Relaxed structures: Pnma YCuS2(100) on P63mc CdS(11-20)

4 cells of YCuS2(100) on 2 of CdS(11-20), with [011] along [1-100]; the film is strained by +4.0% and −4.6% in the plane and +0.1% along its normal. The learned potential PET-MAD placed the film on the substrate, for up to three pairs of terminations. DFT then relaxed up to 6 Å on each side of the interface, with the rest of the substrate held and the rest of the film rigid, and the same atoms of each slab alone.

The interface (36 Cd, 24 Cu, 84 S and 24 Y atoms), relaxed in r2SCAN+rVV10:
168
Lattice="0 7.1867 0 -13.5215 0 0 0 0 50.4" pbc="T T F"
S -12.779 2.268 6.577
S -6.018 2.268 6.577
S -9.399 4.918 6.581
S -2.638 4.918 6.581
Cd -10.474 2.802 7.196
Cd -3.713 2.802 7.196
Cd -7.093 4.382 7.196
Cd -0.332 4.382 7.196
Cd -6.769 1.165 8.699
Cd -0.008 1.165 8.699
Cd -10.15 6.02 8.702
Cd -3.39 6.02 8.702
S -9.335 1.238 8.799
S -2.574 1.238 8.799
S -12.716 5.948 8.799
S -5.955 5.948 8.799
S -12.713 2.373 10.82
S -5.952 2.373 10.82
S -9.332 4.813 10.822
S -2.571 4.813 10.822
Cd -10.165 2.417 10.892
Cd -3.404 2.417 10.892
Cd -6.784 4.767 10.892
Cd -0.023 4.767 10.892
Cd -13.519 1.198 12.918
S -9.299 1.198 12.918
Cd -6.758 1.198 12.918
S -2.538 1.198 12.918
S -12.679 5.989 12.918
Cd -10.138 5.989 12.918
S -5.918 5.989 12.918
Cd -3.378 5.989 12.918
S -12.679 2.396 14.992
Cd -10.138 2.396 14.992
S -5.918 2.396 14.992
Cd -3.378 2.396 14.992
Cd -13.519 4.791 14.992
S -9.299 4.791 14.992
Cd -6.758 4.791 14.992
S -2.538 4.791 14.992
Cd -13.519 1.198 17.067
S -9.299 1.198 17.067
Cd -6.758 1.198 17.067
S -2.538 1.198 17.067
S -12.679 5.989 17.067
Cd -10.138 5.989 17.067
S -5.918 5.989 17.067
Cd -3.378 5.989 17.067
Cd -10.163 2.502 19.04
Cd -0.106 4.669 18.993
Cd -6.715 4.742 19.108
S -2.616 4.681 19.124
S -9.273 4.853 19.118
S -12.702 2.318 19.19
Cd -3.488 2.287 19.167
S -6.005 2.336 19.27
S -12.72 5.909 21.002
S -5.882 6.126 21.046
Cd -10.212 6.291 20.98
S -9.158 1.377 21.072
S -2.699 0.994 21.229
Cd -0.201 1.036 21.175
Cd -3.399 5.725 21.336
Cd -6.63 1.36 21.695
Cd -10.284 2.769 22.76
Cd -13.474 4.379 22.802
Cd -7.031 4.956 22.937
S -9.566 5.165 23.119
S -2.441 4.291 23.221
S -12.658 2.01 23.265
Cd -3.528 2.014 23.444
S -5.949 2.89 23.723
S -6.959 7.18 24.261
S -3.004 0.062 25.036
S -9.458 2.345 25.12
S -12.691 5.247 25.099
Y -9.367 6.786 25.32
Cu -7.19 1.986 25.552
Y -1.779 4.941 25.819
Y -12.022 2.714 25.871
Y -5.314 6.462 26.148
S -0.951 2.462 27.029
Cu -9.098 3.691 27.038
S -4.237 4.196 27.026
S -11.19 0.427 27.242
Cu -2.388 0.612 27.172
S -7.827 5.669 27.218
Cu -12.527 5.731 27.345
S -7.607 2.171 27.935
S -11.176 4.036 28.169
S -1.103 6.013 28.245
S -4.48 0.549 28.325
Cu -13.373 0.799 28.301
Cu -6.264 4.033 28.326
Cu -9.847 5.98 28.351
Cu -3.582 2.591 28.483
Y -10.24 1.838 29.431
Y -6.923 0.052 29.482
Y -0.152 3.652 29.454
Y -3.53 5.465 29.472
S -12.721 1.365 30.405
S -2.58 3.162 30.405
S -5.96 4.959 30.405
S -9.34 6.755 30.405
S -5.962 1.365 31.618
S -9.342 3.161 31.618
S -12.723 4.958 31.618
S -2.581 6.755 31.618
Y -0.144 0.052 32.566
Y -3.524 1.849 32.566
Y -6.905 3.646 32.566
Y -10.285 5.442 32.566
Cu -6.482 0.656 33.72
Cu -9.862 2.453 33.72
Cu -13.243 4.25 33.72
Cu -3.101 6.046 33.72
S -11.201 0.497 33.849
S -1.06 2.293 33.849
S -4.441 4.09 33.849
S -7.821 5.887 33.849
S -4.349 0.467 34.88
S -7.729 2.264 34.88
S -11.109 4.061 34.88
S -0.968 5.857 34.88
Cu -9.068 0.308 35.013
Cu -12.448 2.105 35.013
Cu -2.307 3.901 35.013
Cu -5.687 5.698 35.013
Y -1.883 0.914 36.162
Y -5.263 2.711 36.162
Y -8.643 4.508 36.162
Y -12.024 6.304 36.162
S -12.968 1.397 37.115
S -2.826 3.194 37.115
S -6.207 4.99 37.115
S -9.587 6.787 37.115
S -6.204 1.395 38.324
S -9.585 3.192 38.324
S -12.965 4.989 38.324
S -2.824 6.785 38.324
Y -8.628 0.914 39.266
Y -12.009 2.711 39.266
Y -1.868 4.508 39.266
Y -5.248 6.304 39.266
Cu -2.341 0.272 40.45
S -11.108 0.405 40.487
Cu -5.721 2.069 40.45
S -0.967 2.202 40.487
Cu -9.102 3.866 40.45
S -4.348 3.999 40.487
Cu -12.482 5.662 40.45
S -7.728 5.795 40.487
S -4.443 0.472 41.608
S -7.824 2.269 41.608
S -11.204 4.066 41.608
S -1.063 5.862 41.608
Cu -13.21 0.619 41.751
Cu -3.068 2.415 41.751
Cu -6.449 4.212 41.751
Cu -9.829 6.009 41.751
Y -10.397 1.658 42.739
Y -0.256 3.454 42.739
Y -3.636 5.251 42.739
Y -7.017 7.048 42.739
S -12.713 1.367 43.837
S -2.572 3.164 43.837
S -5.952 4.96 43.837
S -9.333 6.757 43.837

The strained slab of Pnma YCuS2(100) alone (24 Cu, 48 S and 24 Y atoms), relaxed in r2SCAN+rVV10:
96
Lattice="0 7.1867 0 -13.5215 0 0 0 0 32" pbc="T T F"
S -6.189 1.401 6.539
S -9.569 3.198 6.541
S -12.949 4.994 6.54
S -2.808 6.791 6.54
Y -8.509 1.101 7.626
Y -11.89 2.898 7.626
Y -1.748 4.695 7.626
Y -5.129 6.491 7.626
Cu -2.332 0.356 8.633
Cu -5.711 2.154 8.63
Cu -9.092 3.949 8.634
Cu -12.47 5.746 8.632
S -11.079 0.481 8.742
S -0.938 2.277 8.742
S -4.318 4.074 8.742
S -7.699 5.871 8.742
S -4.413 0.568 9.878
Cu -13.156 0.704 9.919
S -7.792 2.364 9.879
Cu -3.014 2.502 9.919
S -11.173 4.161 9.879
Cu -6.395 4.298 9.919
S -1.032 5.958 9.879
Cu -9.776 6.095 9.919
Y -6.899 0.053 11.099
Y -10.279 1.849 11.098
Y -0.138 3.646 11.098
Y -3.518 5.443 11.098
S -12.704 1.369 12.044
S -2.563 3.166 12.044
S -5.943 4.963 12.044
S -9.324 6.76 12.044
S -5.945 1.369 13.257
S -9.325 3.166 13.257
S -12.706 4.962 13.257
S -2.565 6.759 13.257
Y -0.127 0.057 14.205
Y -3.508 1.853 14.205
Y -6.888 3.65 14.205
Y -10.268 5.446 14.205
Cu -6.465 0.661 15.359
Cu -9.845 2.457 15.359
Cu -13.226 4.254 15.359
Cu -3.085 6.051 15.359
S -11.185 0.501 15.488
S -1.043 2.298 15.488
S -4.424 4.094 15.488
S -7.804 5.891 15.488
S -4.332 0.472 16.52
S -7.712 2.268 16.52
S -11.093 4.065 16.52
S -0.952 5.862 16.52
Cu -9.051 0.312 16.652
Cu -12.431 2.109 16.652
Cu -2.29 3.906 16.652
Cu -5.67 5.702 16.652
Y -1.866 0.919 17.801
Y -5.246 2.715 17.801
Y -8.627 4.512 17.801
Y -12.007 6.309 17.801
S -12.951 1.401 18.754
S -2.81 3.198 18.754
S -6.19 4.995 18.754
S -9.57 6.791 18.754
S -6.188 1.4 19.963
S -9.568 3.196 19.963
S -12.948 4.993 19.963
S -2.807 6.79 19.963
Y -8.612 0.919 20.905
Y -11.992 2.715 20.905
Y -1.851 4.512 20.905
Y -5.231 6.309 20.905
Cu -2.324 0.277 22.089
S -11.092 0.409 22.127
Cu -5.705 2.073 22.089
S -0.951 2.206 22.127
Cu -9.085 3.87 22.089
S -4.331 4.003 22.127
Cu -12.465 5.667 22.089
S -7.711 5.8 22.127
S -4.427 0.476 23.247
S -7.807 2.273 23.247
S -11.187 4.07 23.247
S -1.046 5.867 23.247
Cu -13.193 0.623 23.39
Cu -3.052 2.42 23.39
Cu -6.432 4.216 23.39
Cu -9.812 6.013 23.39
Y -10.38 1.662 24.378
Y -0.239 3.459 24.378
Y -3.62 5.255 24.378
Y -7 7.052 24.378
S -12.696 1.371 25.476
S -2.555 3.168 25.476
S -5.936 4.965 25.476
S -9.316 6.761 25.476
